Relaxed structures from a DFT study of trimethyl(pyrrolidino)silane adsorbed on hydroxylated anatase TiO2(001), with 4.7 terminal OH per nm²

They can include metastable forms and reference structures, such as a clean host or a free molecule. Learned potentials proposed many of the starting structures, and made any amorphous part.

A slab (C7H29NO78SiTi36), relaxed in r2SCAN+rVV10 with the first 63 atoms held:
152
Lattice="11.3252 0 0 0 11.3252 0 0 0 36" pbc="T T F"
H 8.209 0.358 5
H 1.219 0.565 5.51
H 5.074 3.08 5.616
O 7.602 0.597 5.709
H 11.316 2.146 5.725
O 0.296 0.587 5.818
O 3.492 0.589 5.821
H 3.692 1.567 5.768
H 7.426 2.144 5.76
O 11.254 3.138 5.788
O 4.137 3.077 5.883
O 7.269 3.125 5.881
O 0.017 5.879 6.621
O 3.733 5.895 6.627
O 7.56 5.909 6.598
O 11.28 9.149 6.622
O 3.805 9.166 6.598
O 7.571 9.197 6.658
Ti 11.31 4.165 7.205
Ti 3.755 10.856 7.22
Ti 7.536 10.867 7.233
Ti 3.772 4.221 7.28
Ti 7.527 4.213 7.252
Ti 11.322 10.812 7.269
Ti -0.001 7.499 7.414
Ti 3.772 7.538 7.405
Ti 7.549 7.511 7.417
O 9.453 11.131 7.65
O 5.666 11.151 7.643
O 1.909 3.917 7.657
O 9.411 4.004 7.693
O 5.644 4.198 7.778
O 5.663 7.532 7.775
O 9.434 7.519 7.785
O 1.884 7.566 7.78
O 1.871 10.9 7.752
O 3.765 3.738 9.233
O 7.541 3.722 9.218
O 11.323 3.737 9.187
O 7.551 11.246 9.197
O 11.315 11.25 9.237
O 3.781 11.277 9.204
O 3.774 7.502 9.328
O 7.546 7.479 9.333
O 11.324 7.494 9.337
Ti 1.874 3.714 9.639
Ti 9.431 3.734 9.633
Ti 5.655 11.305 9.639
Ti 9.438 11.298 9.65
Ti 5.659 3.75 9.663
Ti 1.887 7.501 9.727
Ti 5.658 7.518 9.728
Ti 9.437 7.51 9.728
Ti 1.89 11.271 9.658
O 1.877 1.839 10.058
O 5.665 1.846 10.059
O 9.434 1.844 10.06
O 1.883 5.615 10.093
O 5.657 5.631 10.125
O 9.435 5.617 10.103
O 1.894 9.389 10.119
O 5.66 9.404 10.093
O 9.427 9.398 10.096
O 5.628 11.287 11.615
O 9.474 11.292 11.639
O 1.901 3.723 11.659
O 5.667 3.722 11.686
O 9.377 3.72 11.657
O 1.858 7.513 11.672
O 5.65 7.521 11.699
O 9.472 7.505 11.701
O 1.868 11.292 11.665
Ti 5.669 9.412 12.026
Ti 5.642 1.837 12.075
Ti 1.878 1.867 12.093
Ti 9.416 1.861 12.076
Ti 1.878 5.614 12.086
Ti 5.665 5.59 12.111
Ti 9.419 5.585 12.112
Ti 1.839 9.413 12.054
Ti 9.508 9.411 12.058
O 3.755 9.402 12.432
O 7.574 9.41 12.401
O 3.753 1.826 12.521
O 7.538 1.762 12.47
O 11.307 1.861 12.504
O 11.317 5.532 12.503
O 3.776 5.63 12.51
O 7.529 5.658 12.54
O 0.019 9.399 12.511
O 5.666 1.608 14.001
O 1.89 6.005 13.979
O 9.455 9.444 14.019
O 5.676 9.477 13.961
O 1.867 1.809 14.098
O 9.387 1.816 14.066
O 9.426 5.647 14.066
O 5.63 5.691 14.111
O 1.879 9.374 14.07
Ti 3.8 9.424 14.312
Ti 7.582 9.402 14.29
Ti 7.539 1.424 14.452
Ti 3.782 1.476 14.508
Ti 11.311 1.545 14.467
Ti 7.542 6.003 14.543
Ti 11.312 5.951 14.465
Ti 3.777 6.068 14.463
Ti 0.044 9.383 14.548
O 11.223 11.206 14.937
O 11.124 7.632 14.969
O 7.52 7.736 15.026
O 3.885 7.756 15.066
O 3.771 11.097 15.061
O 7.558 11.08 15.063
O 0.336 4.997 15.946
O 3.373 4.992 15.91
O 3.985 2.475 15.967
O 7.311 2.49 15.956
H 3.812 3.455 16.033
O 7.581 5.079 16.047
O 11.158 2.499 16.071
H 0.148 4.023 16.08
H 7.57 4.089 16.101
H 2.413 4.96 16.095
H 1.936 7.824 16.218
H 6.398 2.461 16.287
H 1.83 11.038 16.339
H 10.329 2.382 16.552
H 9.066 7.862 16.657
H 9.296 11.138 16.653
N 0.631 9.356 16.895
C 1.432 8.103 17.141
C 1.556 10.5 17.241
H 3.658 9.992 17.26
H 0.776 7.276 17.41
C 9.436 7.925 17.678
C 9.597 11.004 17.691
H 9.948 6.985 17.894
C 2.799 9.909 17.927
H 1.037 11.216 17.883
H 10.2 0.538 17.994
Si 10.509 9.406 17.983
H 3.34 7.793 18.109
C 2.467 8.441 18.203
H 8.563 7.979 18.336
H 8.69 11.008 18.302
H 3.056 10.457 18.834
H 2.061 8.314 19.205
C 11.038 9.382 19.781
H 0.489 10.111 20.02
H 0.058 8.397 20.098
H 10.162 9.629 20.387

A slab (C7H29NO78SiTi36), relaxed in r2SCAN+rVV10 with the first 63 atoms held:
152
Lattice="11.3252 0 0 0 11.3252 0 0 0 36" pbc="T T F"
H 8.209 0.358 5
H 1.219 0.565 5.51
H 5.074 3.08 5.616
O 7.602 0.597 5.709
H 11.316 2.146 5.725
O 0.296 0.587 5.818
O 3.492 0.589 5.821
H 3.692 1.567 5.768
H 7.426 2.144 5.76
O 11.254 3.138 5.788
O 4.137 3.077 5.883
O 7.269 3.125 5.881
O 0.017 5.879 6.621
O 3.733 5.895 6.627
O 7.56 5.909 6.598
O 11.28 9.149 6.622
O 3.805 9.166 6.598
O 7.571 9.197 6.658
Ti 11.31 4.165 7.205
Ti 3.755 10.856 7.22
Ti 7.536 10.867 7.233
Ti 3.772 4.221 7.28
Ti 7.527 4.213 7.252
Ti 11.322 10.812 7.269
Ti -0.001 7.499 7.414
Ti 3.772 7.538 7.405
Ti 7.549 7.511 7.417
O 9.453 11.131 7.65
O 5.666 11.151 7.643
O 1.909 3.917 7.657
O 9.411 4.004 7.693
O 5.644 4.198 7.778
O 5.663 7.532 7.775
O 9.434 7.519 7.785
O 1.884 7.566 7.78
O 1.871 10.9 7.752
O 3.765 3.738 9.233
O 7.541 3.722 9.218
O 11.323 3.737 9.187
O 7.551 11.246 9.197
O 11.315 11.25 9.237
O 3.781 11.277 9.204
O 3.774 7.502 9.328
O 7.546 7.479 9.333
O 11.324 7.494 9.337
Ti 1.874 3.714 9.639
Ti 9.431 3.734 9.633
Ti 5.655 11.305 9.639
Ti 9.438 11.298 9.65
Ti 5.659 3.75 9.663
Ti 1.887 7.501 9.727
Ti 5.658 7.518 9.728
Ti 9.437 7.51 9.728
Ti 1.89 11.271 9.658
O 1.877 1.839 10.058
O 5.665 1.846 10.059
O 9.434 1.844 10.06
O 1.883 5.615 10.093
O 5.657 5.631 10.125
O 9.435 5.617 10.103
O 1.894 9.389 10.119
O 5.66 9.404 10.093
O 9.427 9.398 10.096
O 5.629 11.295 11.625
O 9.44 11.281 11.629
O 1.825 3.72 11.654
O 5.722 3.721 11.671
O 9.424 3.722 11.676
O 1.914 7.515 11.679
O 5.625 7.518 11.71
O 9.439 7.513 11.689
O 1.913 11.293 11.661
Ti 9.438 9.408 12.033
Ti 5.668 1.843 12.08
Ti 1.884 1.862 12.084
Ti 9.43 1.854 12.067
Ti 1.867 5.605 12.081
Ti 5.675 5.584 12.11
Ti 9.434 5.596 12.114
Ti 1.95 9.41 12.063
Ti 5.596 9.414 12.056
O 0.023 9.394 12.441
O 7.528 9.396 12.421
O 7.561 1.768 12.476
O 11.314 1.772 12.498
O 3.769 1.901 12.502
O 3.774 5.542 12.474
O 11.304 5.628 12.513
O 3.77 9.438 12.505
O 7.549 5.66 12.552
O 5.704 1.684 14.026
O 9.425 1.705 14.038
O 1.874 5.932 13.967
O 9.431 9.42 13.979
O 5.644 9.512 14.031
O 1.848 1.828 14.077
O 5.647 5.602 14.099
O 9.45 5.774 14.085
O 1.913 9.418 14.07
Ti 0.007 9.41 14.324
Ti 7.535 9.386 14.306
Ti 3.777 5.95 14.415
Ti 7.569 1.401 14.46
Ti 0.005 1.461 14.463
Ti 3.789 1.597 14.479
Ti 7.55 6.001 14.543
Ti 0.004 6.07 14.503
Ti 3.773 9.463 14.563
O 3.9 7.629 14.824
O 3.75 11.241 15.02
O 7.502 7.731 15.063
O 11.299 7.769 15.112
O 7.575 11.07 15.082
O 11.304 11.107 15.05
O 3.897 2.605 15.924
O 0.292 5.058 15.949
O 7.61 2.427 16.019
O 11.093 2.543 15.961
H 3.702 3.587 16.036
H 0.123 4.073 16.011
O 3.288 5.041 15.975
O 7.587 5.032 16.017
H 7.603 4.042 16.082
H 2.322 5.026 16.126
H 10.194 2.522 16.317
H 2.275 7.815 16.445
H 5.634 8.297 16.398
H 1.699 0.075 16.633
H 5.739 0.19 16.66
H 6.949 2.147 16.669
N 3.782 9.247 16.937
H 4.763 6.356 17.304
C 2.634 8.351 17.322
C 5.05 8.501 17.293
C 2.142 0.355 17.588
C 5.316 0.389 17.645
H 2.32 1.431 17.554
H 5.094 1.457 17.717
H 1.802 8.956 17.695
H 5.668 9.125 17.943
Si 3.727 10.766 17.926
C 4.646 7.195 17.986
H 2.627 6.426 18.33
H 6.062 0.131 18.4
H 1.404 0.158 18.369
C 3.172 7.37 18.361
H 5.273 6.999 18.857
H 3.075 7.781 19.366
C 3.718 10.325 19.75
H 4.547 9.684 20.055
H 2.784 9.861 20.072
H 3.816 11.264 20.305

A slab (C7H29NO78SiTi36), relaxed in r2SCAN+rVV10 with the first 63 atoms held:
152
Lattice="11.3252 0 0 0 11.3252 0 0 0 36" pbc="T T F"
H 8.209 0.358 5
H 1.219 0.565 5.51
H 5.074 3.08 5.616
O 7.602 0.597 5.709
H 11.316 2.146 5.725
O 0.296 0.587 5.818
O 3.492 0.589 5.821
H 3.692 1.567 5.768
H 7.426 2.144 5.76
O 11.254 3.138 5.788
O 4.137 3.077 5.883
O 7.269 3.125 5.881
O 0.017 5.879 6.621
O 3.733 5.895 6.627
O 7.56 5.909 6.598
O 11.28 9.149 6.622
O 3.805 9.166 6.598
O 7.571 9.197 6.658
Ti 11.31 4.165 7.205
Ti 3.755 10.856 7.22
Ti 7.536 10.867 7.233
Ti 3.772 4.221 7.28
Ti 7.527 4.213 7.252
Ti 11.322 10.812 7.269
Ti -0.001 7.499 7.414
Ti 3.772 7.538 7.405
Ti 7.549 7.511 7.417
O 9.453 11.131 7.65
O 5.666 11.151 7.643
O 1.909 3.917 7.657
O 9.411 4.004 7.693
O 5.644 4.198 7.778
O 5.663 7.532 7.775
O 9.434 7.519 7.785
O 1.884 7.566 7.78
O 1.871 10.9 7.752
O 3.765 3.738 9.233
O 7.541 3.722 9.218
O 11.323 3.737 9.187
O 7.551 11.246 9.197
O 11.315 11.25 9.237
O 3.781 11.277 9.204
O 3.774 7.502 9.328
O 7.546 7.479 9.333
O 11.324 7.494 9.337
Ti 1.874 3.714 9.639
Ti 9.431 3.734 9.633
Ti 5.655 11.305 9.639
Ti 9.438 11.298 9.65
Ti 5.659 3.75 9.663
Ti 1.887 7.501 9.727
Ti 5.658 7.518 9.728
Ti 9.437 7.51 9.728
Ti 1.89 11.271 9.658
O 1.877 1.839 10.058
O 5.665 1.846 10.059
O 9.434 1.844 10.06
O 1.883 5.615 10.093
O 5.657 5.631 10.125
O 9.435 5.617 10.103
O 1.894 9.389 10.119
O 5.66 9.404 10.093
O 9.427 9.398 10.096
O 5.646 11.287 11.606
O 9.433 11.296 11.638
O 1.866 3.725 11.668
O 5.606 3.719 11.675
O 9.494 3.721 11.656
O 1.89 7.518 11.673
O 5.703 7.521 11.713
O 9.381 7.509 11.703
O 1.886 11.285 11.657
Ti 1.888 9.411 12.045
Ti 5.634 1.829 12.064
Ti 1.88 1.862 12.084
Ti 9.447 1.865 12.075
Ti 1.88 5.615 12.088
Ti 5.665 5.577 12.111
Ti 9.436 5.587 12.112
Ti 5.711 9.411 12.054
Ti 9.371 9.413 12.053
O 3.791 9.412 12.449
O 11.302 9.379 12.431
O 0.001 1.775 12.519
O 3.744 1.823 12.507
O 7.552 1.872 12.455
O 7.541 5.513 12.518
O 0.003 5.647 12.514
O 3.774 5.662 12.505
O 7.541 9.483 12.486
O 5.651 1.51 13.955
O 1.895 5.956 14.001
O 1.879 9.4 13.998
O 5.682 9.52 14.047
O 9.412 9.456 14.032
O 1.875 1.777 14.087
O 9.436 1.816 14.069
O 5.617 5.625 14.112
O 9.465 5.68 14.066
Ti 3.78 9.437 14.339
Ti 11.306 9.394 14.314
Ti 7.549 1.546 14.404
Ti 3.776 1.449 14.492
Ti 0.016 1.457 14.494
Ti 7.557 5.904 14.501
Ti 0.008 6.045 14.501
Ti 3.778 6.067 14.467
Ti 7.539 9.456 14.531
O 7.53 7.628 14.727
O 7.617 11.236 15.034
O 3.839 7.755 15.07
O 11.278 7.754 15.095
O 3.703 11.087 15.125
O 11.315 11.106 15.05
O 7.135 2.68 15.809
O 4.067 2.53 15.877
O 0.245 5.022 15.938
O 3.416 4.998 15.941
H 6.176 2.69 15.994
H 3.83 3.502 15.963
O 11.297 2.462 16.055
H 0.108 4.04 16.051
O 7.614 5.199 16.146
H 7.54 4.216 16.212
H 2.472 4.998 16.181
H 6.076 7.751 16.422
H 9.111 7.852 16.377
H 5.581 0.263 16.648
H 9.591 0.056 16.683
H 10.713 2.137 16.751
N 7.552 9.194 16.933
C 6.384 8.321 17.296
C 8.772 8.379 17.266
H 8.729 1.44 17.375
C 9.054 0.412 17.562
H 5.536 8.945 17.588
H 9.583 9.045 17.573
C 5.915 0.259 17.683
Si 7.533 10.704 17.933
H 6.01 1.298 18.008
H 8.766 6.386 18.097
H 6.442 6.371 18.227
H 5.121 11.134 18.284
H 9.737 0.408 18.415
C 6.842 7.367 18.407
C 8.381 7.369 18.357
H 8.801 7.651 19.323
H 6.486 7.701 19.382
C 7.636 10.293 19.759
H 8.548 9.761 20.033
H 6.779 9.729 20.128
H 7.648 11.248 20.295

A slab (C7H29NO78SiTi36), relaxed in r2SCAN+rVV10 with the first 63 atoms held:
152
Lattice="11.3252 0 0 0 11.3252 0 0 0 36" pbc="T T F"
H 8.209 0.358 5
H 1.219 0.565 5.51
H 5.074 3.08 5.616
O 7.602 0.597 5.709
H 11.316 2.146 5.725
O 0.296 0.587 5.818
O 3.492 0.589 5.821
H 3.692 1.567 5.768
H 7.426 2.144 5.76
O 11.254 3.138 5.788
O 4.137 3.077 5.883
O 7.269 3.125 5.881
O 0.017 5.879 6.621
O 3.733 5.895 6.627
O 7.56 5.909 6.598
O 11.28 9.149 6.622
O 3.805 9.166 6.598
O 7.571 9.197 6.658
Ti 11.31 4.165 7.205
Ti 3.755 10.856 7.22
Ti 7.536 10.867 7.233
Ti 3.772 4.221 7.28
Ti 7.527 4.213 7.252
Ti 11.322 10.812 7.269
Ti -0.001 7.499 7.414
Ti 3.772 7.538 7.405
Ti 7.549 7.511 7.417
O 9.453 11.131 7.65
O 5.666 11.151 7.643
O 1.909 3.917 7.657
O 9.411 4.004 7.693
O 5.644 4.198 7.778
O 5.663 7.532 7.775
O 9.434 7.519 7.785
O 1.884 7.566 7.78
O 1.871 10.9 7.752
O 3.765 3.738 9.233
O 7.541 3.722 9.218
O 11.323 3.737 9.187
O 7.551 11.246 9.197
O 11.315 11.25 9.237
O 3.781 11.277 9.204
O 3.774 7.502 9.328
O 7.546 7.479 9.333
O 11.324 7.494 9.337
Ti 1.874 3.714 9.639
Ti 9.431 3.734 9.633
Ti 5.655 11.305 9.639
Ti 9.438 11.298 9.65
Ti 5.659 3.75 9.663
Ti 1.887 7.501 9.727
Ti 5.658 7.518 9.728
Ti 9.437 7.51 9.728
Ti 1.89 11.271 9.658
O 1.877 1.839 10.058
O 5.665 1.846 10.059
O 9.434 1.844 10.06
O 1.883 5.615 10.093
O 5.657 5.631 10.125
O 9.435 5.617 10.103
O 1.894 9.389 10.119
O 5.66 9.404 10.093
O 9.427 9.398 10.096
O 5.623 11.283 11.614
O 9.452 11.293 11.634
O 1.922 3.721 11.654
O 5.672 3.722 11.69
O 9.37 3.719 11.658
O 1.854 7.516 11.672
O 5.653 7.523 11.698
O 9.468 7.505 11.705
O 1.872 11.295 11.664
Ti 5.647 9.41 12.038
Ti 5.638 1.833 12.07
Ti 1.89 1.866 12.084
Ti 9.406 1.856 12.071
Ti 1.903 5.611 12.075
Ti 5.677 5.593 12.115
Ti 9.43 5.581 12.114
Ti 1.823 9.412 12.064
Ti 9.489 9.409 12.055
O 7.557 9.41 12.422
O 3.756 1.817 12.523
O 7.529 1.765 12.469
O 11.309 1.863 12.487
O 0.006 5.514 12.483
O 3.798 5.632 12.506
O 3.741 9.403 12.453
O 11.322 9.423 12.498
O 7.542 5.661 12.554
O 5.661 1.554 13.995
O 1.916 6.002 13.95
O 5.657 9.458 13.983
O 9.447 9.469 14.024
O 1.876 1.846 14.094
O 9.382 1.777 14.051
O 9.45 5.641 14.073
O 5.644 5.739 14.119
O 1.848 9.402 14.07
Ti 3.758 9.428 14.343
Ti 7.552 9.403 14.312
Ti 7.532 1.403 14.445
Ti 0 1.574 14.432
Ti 0.023 5.937 14.434
Ti 3.783 1.463 14.516
Ti 3.783 6.085 14.47
Ti 7.564 6.018 14.552
Ti 11.315 9.418 14.552
O 11.203 7.624 14.884
O 11.293 11.243 14.948
O 7.569 7.743 15.068
O 3.824 7.767 15.105
O 3.737 11.091 15.11
O 7.559 11.071 15.096
O 4.022 2.494 15.944
O 7.298 2.504 15.92
O 0.465 5.019 15.927
O 3.37 4.986 15.889
O 11.086 2.608 15.972
H 3.823 3.473 16.003
H 0.223 4.051 16.038
O 7.601 5.08 16.049
H 7.564 4.088 16.082
H 2.4 4.959 16.055
H 6.383 2.477 16.249
H 10.194 2.598 16.341
H 1.554 7.902 16.43
H 9.486 8.286 16.443
H 1.907 0.333 16.574
H 9.429 0.442 16.672
N 0.003 9.28 16.95
H 10.443 6.358 17.301
C 1.186 8.417 17.316
C 10.088 8.492 17.326
C 1.573 0.434 17.604
C 9.741 0.376 17.713
H 2 9.046 17.687
H 1.404 1.497 17.791
C 10.544 7.191 17.993
H 9.471 9.088 18.001
Si 0.026 10.787 17.954
H 9.843 1.385 18.121
H 2.394 0.111 18.248
H 1.263 6.478 18.288
C 0.693 7.405 18.347
H 8.927 11.225 18.264
H 9.938 6.966 18.872
H 0.796 7.802 19.357
C 0.074 10.332 19.774
H 10.597 9.658 20.081
H 1.027 9.895 20.076
H 11.277 11.259 20.343

A slab (C7H29NO78SiTi36), relaxed in r2SCAN+rVV10 with the first 63 atoms held:
152
Lattice="11.3252 0 0 0 11.3252 0 0 0 36" pbc="T T F"
H 8.209 0.358 5
H 1.219 0.565 5.51
H 5.074 3.08 5.616
O 7.602 0.597 5.709
H 11.316 2.146 5.725
O 0.296 0.587 5.818
O 3.492 0.589 5.821
H 3.692 1.567 5.768
H 7.426 2.144 5.76
O 11.254 3.138 5.788
O 4.137 3.077 5.883
O 7.269 3.125 5.881
O 0.017 5.879 6.621
O 3.733 5.895 6.627
O 7.56 5.909 6.598
O 11.28 9.149 6.622
O 3.805 9.166 6.598
O 7.571 9.197 6.658
Ti 11.31 4.165 7.205
Ti 3.755 10.856 7.22
Ti 7.536 10.867 7.233
Ti 3.772 4.221 7.28
Ti 7.527 4.213 7.252
Ti 11.322 10.812 7.269
Ti -0.001 7.499 7.414
Ti 3.772 7.538 7.405
Ti 7.549 7.511 7.417
O 9.453 11.131 7.65
O 5.666 11.151 7.643
O 1.909 3.917 7.657
O 9.411 4.004 7.693
O 5.644 4.198 7.778
O 5.663 7.532 7.775
O 9.434 7.519 7.785
O 1.884 7.566 7.78
O 1.871 10.9 7.752
O 3.765 3.738 9.233
O 7.541 3.722 9.218
O 11.323 3.737 9.187
O 7.551 11.246 9.197
O 11.315 11.25 9.237
O 3.781 11.277 9.204
O 3.774 7.502 9.328
O 7.546 7.479 9.333
O 11.324 7.494 9.337
Ti 1.874 3.714 9.639
Ti 9.431 3.734 9.633
Ti 5.655 11.305 9.639
Ti 9.438 11.298 9.65
Ti 5.659 3.75 9.663
Ti 1.887 7.501 9.727
Ti 5.658 7.518 9.728
Ti 9.437 7.51 9.728
Ti 1.89 11.271 9.658
O 1.877 1.839 10.058
O 5.665 1.846 10.059
O 9.434 1.844 10.06
O 1.883 5.615 10.093
O 5.657 5.631 10.125
O 9.435 5.617 10.103
O 1.894 9.389 10.119
O 5.66 9.404 10.093
O 9.427 9.398 10.096
O 1.886 11.291 11.649
O 5.641 11.283 11.598
O 9.444 11.297 11.637
O 1.884 3.727 11.674
O 5.671 3.727 11.693
O 9.412 3.73 11.68
O 1.871 7.512 11.673
O 5.662 7.517 11.7
O 9.435 7.509 11.688
Ti 1.875 9.412 12.043
Ti 5.657 9.409 12.03
Ti 9.439 9.415 12.032
Ti 5.654 1.827 12.067
Ti 1.877 1.854 12.106
Ti 9.445 1.866 12.099
Ti 1.869 5.608 12.097
Ti 5.667 5.589 12.124
Ti 9.432 5.601 12.128
O 3.768 9.416 12.438
O 7.545 9.429 12.425
O 11.321 9.419 12.439
O 7.543 1.821 12.504
O 3.778 1.865 12.525
O 11.316 1.869 12.533
O 3.775 5.633 12.532
O 11.316 5.598 12.55
O 7.537 5.633 12.584
O 5.667 1.341 13.954
O 1.912 1.564 14.047
O 1.888 6.013 14
O 1.881 9.387 14.001
O 5.661 9.441 13.983
O 9.43 9.373 13.978
O 9.393 1.628 14.075
O 5.628 5.754 14.128
O 9.446 5.855 14.081
Ti 7.546 9.379 14.345
Ti 7.535 1.339 14.446
Ti 3.771 9.397 14.355
Ti 11.316 9.393 14.372
Ti 0.001 1.406 14.531
Ti 3.792 1.36 14.48
Ti 0.005 6.073 14.533
Ti 3.767 6.075 14.479
Ti 7.554 6.04 14.565
O 3.812 7.748 15.134
O 7.519 7.751 15.145
O 11.306 7.766 15.189
O 3.74 11.014 15.188
O 7.604 11.013 15.168
O 11.287 11.013 15.192
O 7.133 2.482 15.848
O 0.039 2.444 15.893
O 4.085 2.466 15.858
H 3.841 3.441 15.906
H 0.126 3.956 15.913
O 3.388 4.924 15.891
O 0.234 4.968 15.908
H 6.169 2.511 16.01
H 7.493 4.037 16.005
O 7.606 5.025 16.012
H 2.431 4.901 16.079
H 1.842 10.711 16.915
H 9.602 0.38 17.018
H 11.244 1.733 17.241
H 9.057 3.191 17.509
H 0.678 9.721 17.806
H 2.701 2.138 17.904
C 1.52 10.407 17.913
C 9.737 0.568 18.083
H 7.68 1.263 18.128
N 10.999 1.401 18.236
H 2.344 9.852 18.371
C 9.138 2.845 18.541
H 11.242 3.486 18.531
H 9.86 10.933 18.584
C 8.612 1.418 18.67
C 2.487 1.818 18.928
C 10.601 2.691 18.91
Si 1.133 0.556 18.958
H 8.621 3.56 19.179
H 3.409 1.379 19.319
H 2.259 2.7 19.53
H 8.452 1.166 19.722
H 10.737 2.591 19.989
C 0.635 0.07 20.688
H 11.074 10.757 20.7
H 1.448 10.822 21.141
H 0.446 0.929 21.333

A slab (C7H29NO78SiTi36), relaxed in r2SCAN+rVV10 with the first 63 atoms held:
152
Lattice="11.3252 0 0 0 11.3252 0 0 0 36" pbc="T T F"
H 8.209 0.358 5
H 1.219 0.565 5.51
H 5.074 3.08 5.616
O 7.602 0.597 5.709
H 11.316 2.146 5.725
O 0.296 0.587 5.818
O 3.492 0.589 5.821
H 3.692 1.567 5.768
H 7.426 2.144 5.76
O 11.254 3.138 5.788
O 4.137 3.077 5.883
O 7.269 3.125 5.881
O 0.017 5.879 6.621
O 3.733 5.895 6.627
O 7.56 5.909 6.598
O 11.28 9.149 6.622
O 3.805 9.166 6.598
O 7.571 9.197 6.658
Ti 11.31 4.165 7.205
Ti 3.755 10.856 7.22
Ti 7.536 10.867 7.233
Ti 3.772 4.221 7.28
Ti 7.527 4.213 7.252
Ti 11.322 10.812 7.269
Ti -0.001 7.499 7.414
Ti 3.772 7.538 7.405
Ti 7.549 7.511 7.417
O 9.453 11.131 7.65
O 5.666 11.151 7.643
O 1.909 3.917 7.657
O 9.411 4.004 7.693
O 5.644 4.198 7.778
O 5.663 7.532 7.775
O 9.434 7.519 7.785
O 1.884 7.566 7.78
O 1.871 10.9 7.752
O 3.765 3.738 9.233
O 7.541 3.722 9.218
O 11.323 3.737 9.187
O 7.551 11.246 9.197
O 11.315 11.25 9.237
O 3.781 11.277 9.204
O 3.774 7.502 9.328
O 7.546 7.479 9.333
O 11.324 7.494 9.337
Ti 1.874 3.714 9.639
Ti 9.431 3.734 9.633
Ti 5.655 11.305 9.639
Ti 9.438 11.298 9.65
Ti 5.659 3.75 9.663
Ti 1.887 7.501 9.727
Ti 5.658 7.518 9.728
Ti 9.437 7.51 9.728
Ti 1.89 11.271 9.658
O 1.877 1.839 10.058
O 5.665 1.846 10.059
O 9.434 1.844 10.06
O 1.883 5.615 10.093
O 5.657 5.631 10.125
O 9.435 5.617 10.103
O 1.894 9.389 10.119
O 5.66 9.404 10.093
O 9.427 9.398 10.096
O 5.66 11.296 11.623
O 9.419 11.281 11.606
O 1.884 3.727 11.672
O 5.643 3.731 11.693
O 9.442 3.726 11.684
O 1.875 7.513 11.671
O 5.668 7.519 11.696
O 9.434 7.506 11.692
O 1.894 11.295 11.657
Ti 1.884 9.416 12.038
Ti 5.668 9.416 12.033
Ti 9.428 9.405 12.031
Ti 5.666 1.843 12.109
Ti 9.415 1.837 12.073
Ti 1.887 1.864 12.101
Ti 1.879 5.615 12.094
Ti 5.662 5.595 12.121
Ti 9.438 5.585 12.127
O 3.774 9.418 12.429
O 7.548 9.423 12.435
O 11.32 9.419 12.431
O 0.001 1.825 12.514
O 7.545 1.881 12.505
O 3.773 5.636 12.53
O 11.323 5.605 12.549
O 3.758 1.841 12.56
O 7.542 5.621 12.583
O 9.443 1.369 13.955
O 5.666 1.51 14.031
O 1.894 6.026 13.999
O 1.886 9.377 13.989
O 5.66 9.425 13.984
O 9.435 9.402 13.985
O 1.853 1.688 14.102
O 5.625 5.802 14.113
O 9.455 5.821 14.092
Ti 3.773 9.415 14.345
Ti 7.55 9.374 14.369
Ti 11.321 9.39 14.352
Ti 7.565 1.336 14.496
Ti 3.778 1.413 14.526
Ti 11.31 1.37 14.457
Ti 0.013 6.076 14.524
Ti 3.769 6.103 14.485
Ti 7.551 6.028 14.556
O 3.808 7.775 15.142
O 0.033 11.034 15.149
O 7.535 7.735 15.168
O 11.302 7.767 15.166
O 3.745 11.045 15.161
O 7.545 10.964 15.232
O 7.747 2.413 15.828
O 10.881 2.533 15.841
H 7.606 3.934 15.893
O 0.284 5.008 15.933
O 3.418 4.98 15.917
O 3.885 2.452 15.961
H 9.915 2.592 15.963
H 3.78 3.446 15.988
H 0.046 4.039 15.962
O 7.553 4.943 15.951
H 2.466 4.969 16.13
H 5.849 10.699 16.878
H 7.198 1.845 17.217
H 8.589 0.274 17.465
H 4.991 1.512 17.652
H 8.987 4.138 17.804
H 5.961 4.383 17.791
C 5.797 10.807 17.962
N 7.044 1.503 18.214
H 7.583 9.546 18.16
C 5.644 0.949 18.319
H 4.961 10.21 18.328
C 8.009 0.343 18.385
C 7.133 10.434 18.603
H 9.786 2.83 18.694
C 9.035 3.62 18.764
C 5.985 4.158 18.859
H 8.686 0.538 19.216
H 5.007 3.773 19.156
Si 7.363 2.988 19.251
H 5.302 1.069 19.35
H 6.144 5.105 19.381
H 9.387 4.341 19.506
H 7 10.25 19.673
C 7.324 2.396 21.019
H 8.114 1.675 21.238
H 6.367 1.949 21.293
H 7.48 3.254 21.679
